Relaxed structures from a DFT study of CHCHCC adsorbed on Al/Rh-terminated RhAl(110)

They can include metastable forms and reference structures, such as a clean host or a free molecule. Learned potentials proposed many of the starting structures, and made any amorphous part.

A slab (Al32C4H2Rh32), relaxed in rev-vdW-DF2 with the first 32 atoms held:
70
Lattice="10.3569 0 0 -3.4523 9.7646 0 0 0 22.5" pbc="T T F"
Rh 0.863 1.221 6
Al 3.452 1.221 6
Rh 6.042 1.221 6
Al 8.631 1.221 6
Al 0 3.662 6
Rh 2.589 3.662 6
Al 5.178 3.662 6
Rh 7.768 3.662 6
Rh -0.863 6.103 6
Al 1.726 6.103 6
Rh 4.315 6.103 6
Al 6.905 6.103 6
Al -1.726 8.544 6
Rh 0.863 8.544 6
Al 3.452 8.544 6
Rh 6.042 8.544 6
Al 0 0 8.114
Rh 2.589 0 8.114
Al 5.178 0 8.114
Rh 7.768 0 8.114
Rh -0.863 2.441 8.114
Al 1.726 2.441 8.114
Rh 4.315 2.441 8.114
Al 6.905 2.441 8.114
Al -1.726 4.882 8.114
Rh 0.863 4.882 8.114
Al 3.452 4.882 8.114
Rh 6.042 4.882 8.114
Rh -2.589 7.324 8.114
Al 0 7.324 8.114
Rh 2.589 7.324 8.114
Al 5.179 7.324 8.114
Rh 0.853 1.223 10.183
Al 3.452 1.224 10.229
Rh 6.046 1.215 10.183
Al 8.63 1.212 10.245
Rh 2.577 3.663 10.196
Al 5.178 3.655 10.239
Rh 7.775 3.66 10.187
Rh -0.86 6.108 10.218
Al 1.725 6.093 10.247
Rh 4.309 6.124 10.201
Al 6.907 6.098 10.247
Rh 0.879 8.536 10.197
Al 3.462 8.547 10.246
Rh 6.071 8.53 10.205
Al 0.001 3.658 10.252
Al -1.736 8.556 10.251
Rh 2.593 0.05 12.233
Rh 4.327 2.416 12.249
Rh 6.042 4.857 12.236
Rh 4.307 9.746 12.248
Rh 9.487 2.429 12.25
Rh 0.94 4.837 12.312
Rh 2.612 7.205 12.348
Al -0.087 7.454 12.318
Al 6.899 2.421 12.441
Al 3.526 4.807 12.441
Al 8.642 4.842 12.438
Al 5.165 7.325 12.434
Rh 7.71 7.279 12.354
Al -3.444 9.745 12.45
Al 1.733 9.754 12.427
Al 1.729 2.442 12.458
C 1.331 6.623 13.756
C 0.201 6.106 14.112
C 8.118 6.312 14.174
C -1.056 5.943 14.778
H 7.237 6.134 14.801
H -1.042 5.494 15.779

A slab (Al32C4H2Rh32), relaxed in rev-vdW-DF2 with the first 32 atoms held:
70
Lattice="10.3569 0 0 -3.4523 9.7646 0 0 0 22.5" pbc="T T F"
Rh 0.863 1.221 6
Al 3.452 1.221 6
Rh 6.042 1.221 6
Al 8.631 1.221 6
Al 0 3.662 6
Rh 2.589 3.662 6
Al 5.178 3.662 6
Rh 7.768 3.662 6
Rh -0.863 6.103 6
Al 1.726 6.103 6
Rh 4.315 6.103 6
Al 6.905 6.103 6
Al -1.726 8.544 6
Rh 0.863 8.544 6
Al 3.452 8.544 6
Rh 6.042 8.544 6
Al 0 0 8.114
Rh 2.589 0 8.114
Al 5.178 0 8.114
Rh 7.768 0 8.114
Rh -0.863 2.441 8.114
Al 1.726 2.441 8.114
Rh 4.315 2.441 8.114
Al 6.905 2.441 8.114
Al -1.726 4.882 8.114
Rh 0.863 4.882 8.114
Al 3.452 4.882 8.114
Rh 6.042 4.882 8.114
Rh -2.589 7.324 8.114
Al 0 7.324 8.114
Rh 2.589 7.324 8.114
Al 5.179 7.324 8.114
Al 3.455 1.226 10.235
Rh 6.054 1.219 10.224
Al 8.649 1.232 10.222
Rh 0.85 1.251 10.203
Rh 7.787 3.642 10.208
Rh 2.576 3.671 10.195
Al 5.167 3.664 10.236
Rh -0.848 6.088 10.184
Rh 4.275 6.113 10.202
Al 6.909 6.093 10.23
Al -1.716 8.538 10.23
Rh 0.893 8.529 10.195
Al 3.457 8.533 10.238
Rh 6.057 8.525 10.156
Al 0.001 3.663 10.269
Al 1.728 6.102 10.287
Rh 4.299 2.441 12.243
Rh 6.045 4.889 12.221
Rh -2.55 7.29 12.241
Rh -0.843 9.749 12.22
Rh 4.495 9.667 12.195
Rh 0.854 4.867 12.285
Rh 9.468 2.312 12.385
Al 8.623 4.849 12.432
Al 0.014 7.32 12.393
Al 5.25 7.276 12.45
Rh 2.688 7.432 12.398
Al -3.344 9.692 12.423
Al 5.145 0.022 12.472
Al 1.718 2.419 12.455
Al 6.811 2.515 12.469
Al 3.46 4.908 12.452
C 8.179 1.536 13.797
C 7.389 0.579 14.182
C 2.419 8.404 14.253
H 1.699 7.904 14.915
C 3.003 9.516 14.854
H 6.179 0.024 15.881

A slab (Al32C4H2Rh32), relaxed in rev-vdW-DF2 with the first 32 atoms held:
70
Lattice="10.3569 0 0 -3.4523 9.7646 0 0 0 22.5" pbc="T T F"
Rh 0.863 1.221 6
Al 3.452 1.221 6
Rh 6.042 1.221 6
Al 8.631 1.221 6
Al 0 3.662 6
Rh 2.589 3.662 6
Al 5.178 3.662 6
Rh 7.768 3.662 6
Rh -0.863 6.103 6
Al 1.726 6.103 6
Rh 4.315 6.103 6
Al 6.905 6.103 6
Al -1.726 8.544 6
Rh 0.863 8.544 6
Al 3.452 8.544 6
Rh 6.042 8.544 6
Al 0 0 8.114
Rh 2.589 0 8.114
Al 5.178 0 8.114
Rh 7.768 0 8.114
Rh -0.863 2.441 8.114
Al 1.726 2.441 8.114
Rh 4.315 2.441 8.114
Al 6.905 2.441 8.114
Al -1.726 4.882 8.114
Rh 0.863 4.882 8.114
Al 3.452 4.882 8.114
Rh 6.042 4.882 8.114
Rh -2.589 7.324 8.114
Al 0 7.324 8.114
Rh 2.589 7.324 8.114
Al 5.179 7.324 8.114
Rh 0.871 1.222 10.22
Al 3.439 1.214 10.205
Rh 6.056 1.217 10.181
Rh 2.6 3.648 10.2
Al 5.189 3.677 10.217
Rh 7.771 3.665 10.183
Rh -0.868 6.108 10.187
Al 1.726 6.081 10.233
Rh 4.333 6.101 10.181
Al 6.913 6.114 10.248
Rh 0.863 8.533 10.189
Rh 6.016 8.575 10.229
Al 8.632 1.223 10.267
Al 0.007 3.659 10.257
Al -1.734 8.549 10.252
Al 3.464 8.536 10.254
Rh 4.328 2.369 12.221
Rh 6.052 4.867 12.246
Rh 2.616 7.248 12.235
Rh 2.687 0.033 12.287
Rh 9.484 2.444 12.265
Rh 0.861 4.882 12.258
Rh -2.573 7.346 12.262
Al 1.789 9.639 12.328
Al 0.023 0.022 12.444
Al 6.909 2.433 12.399
Al 3.442 4.824 12.418
Al -1.712 4.892 12.42
Al 0.013 7.31 12.448
Al 5.203 7.295 12.405
Rh 4.283 9.741 12.392
Al 1.613 2.517 12.77
C 3.001 1.595 13.851
C 4.268 1.189 13.971
C 6.547 0.161 14.177
C 5.329 0.563 14.712
H 3.705 9.377 14.903
H 5.089 0.279 15.745

A slab (Al32C4H2Rh32), relaxed in rev-vdW-DF2 with the first 32 atoms held:
70
Lattice="10.3569 0 0 -3.4523 9.7646 0 0 0 22.5" pbc="T T F"
Rh 0.863 1.221 6
Al 3.452 1.221 6
Rh 6.042 1.221 6
Al 8.631 1.221 6
Al 0 3.662 6
Rh 2.589 3.662 6
Al 5.178 3.662 6
Rh 7.768 3.662 6
Rh -0.863 6.103 6
Al 1.726 6.103 6
Rh 4.315 6.103 6
Al 6.905 6.103 6
Al -1.726 8.544 6
Rh 0.863 8.544 6
Al 3.452 8.544 6
Rh 6.042 8.544 6
Al 0 0 8.114
Rh 2.589 0 8.114
Al 5.178 0 8.114
Rh 7.768 0 8.114
Rh -0.863 2.441 8.114
Al 1.726 2.441 8.114
Rh 4.315 2.441 8.114
Al 6.905 2.441 8.114
Al -1.726 4.882 8.114
Rh 0.863 4.882 8.114
Al 3.452 4.882 8.114
Rh 6.042 4.882 8.114
Rh -2.589 7.324 8.114
Al 0 7.324 8.114
Rh 2.589 7.324 8.114
Al 5.179 7.324 8.114
Rh 0.876 1.224 10.202
Al 3.447 1.23 10.247
Rh 6.041 1.211 10.188
Al -0.005 3.662 10.248
Rh 2.567 3.677 10.201
Al 5.191 3.657 10.24
Rh 7.776 3.657 10.184
Rh -0.856 6.089 10.184
Rh 4.31 6.112 10.18
Al 6.902 6.098 10.231
Rh 0.869 8.54 10.238
Al -1.742 8.556 10.236
Rh 6.029 8.558 10.185
Al 8.632 1.231 10.253
Al 1.733 6.113 10.266
Al 3.455 8.536 10.264
Rh 4.322 2.437 12.242
Rh 6.078 4.881 12.246
Rh 7.722 7.328 12.222
Rh 7.74 0.008 12.262
Rh 2.48 0.085 12.318
Rh -0.85 2.48 12.259
Al -0.122 7.323 12.317
Al 5.172 0.005 12.395
Al 10.304 0.026 12.425
Al 6.912 2.46 12.446
Al 3.561 4.822 12.383
Rh 0.899 5.014 12.384
Rh 2.71 7.21 12.391
Al 1.71 2.523 12.462
Al -1.709 4.897 12.47
Al 5.204 7.307 12.451
C 0.077 8.964 13.781
C 1.928 5.823 14.016
C 0.941 8.114 14.173
C 1.918 7.155 14.539
H 2.606 5.188 14.617
H 2.585 7.415 15.37

A slab (Al32C4H2Rh32), relaxed in rev-vdW-DF2 with the first 32 atoms held:
70
Lattice="10.3569 0 0 -3.4523 9.7646 0 0 0 22.5" pbc="T T F"
Rh 0.863 1.221 6
Al 3.452 1.221 6
Rh 6.042 1.221 6
Al 8.631 1.221 6
Al 0 3.662 6
Rh 2.589 3.662 6
Al 5.178 3.662 6
Rh 7.768 3.662 6
Rh -0.863 6.103 6
Al 1.726 6.103 6
Rh 4.315 6.103 6
Al 6.905 6.103 6
Al -1.726 8.544 6
Rh 0.863 8.544 6
Al 3.452 8.544 6
Rh 6.042 8.544 6
Al 0 0 8.114
Rh 2.589 0 8.114
Al 5.178 0 8.114
Rh 7.768 0 8.114
Rh -0.863 2.441 8.114
Al 1.726 2.441 8.114
Rh 4.315 2.441 8.114
Al 6.905 2.441 8.114
Al -1.726 4.882 8.114
Rh 0.863 4.882 8.114
Al 3.452 4.882 8.114
Rh 6.042 4.882 8.114
Rh -2.589 7.324 8.114
Al 0 7.324 8.114
Rh 2.589 7.324 8.114
Al 5.179 7.324 8.114
Rh 0.886 1.221 10.201
Al 3.452 1.23 10.246
Rh 6.034 1.222 10.183
Al 8.624 1.217 10.24
Al -0.005 3.663 10.247
Rh 2.566 3.685 10.204
Al 5.17 3.658 10.245
Rh 7.764 3.668 10.187
Rh -0.86 6.107 10.218
Rh 4.321 6.094 10.183
Al -1.735 8.539 10.248
Al 3.456 8.545 10.229
Rh 6.046 8.533 10.196
Rh 0.85 8.556 10.198
Al 1.74 6.097 10.252
Al 6.9 6.102 10.252
Rh 7.739 0.002 12.25
Rh 4.301 2.427 12.247
Rh 9.47 2.433 12.236
Rh 2.635 7.344 12.233
Rh 6.033 4.871 12.25
Al 0.151 7.285 12.319
Rh 7.698 7.381 12.312
Rh -0.983 9.746 12.35
Al 5.165 0.002 12.427
Al 10.26 0.044 12.441
Al 1.732 2.43 12.432
Al 6.888 2.428 12.441
Rh 0.84 4.812 12.355
Al 3.431 4.883 12.45
Al 8.589 4.88 12.436
Al 5.177 7.326 12.459
C -1.107 8.342 13.757
C -1.218 7.104 14.111
C -0.21 4.873 14.175
H -0.083 3.985 14.802
C -0.954 5.866 14.778
H -1.38 5.731 15.781
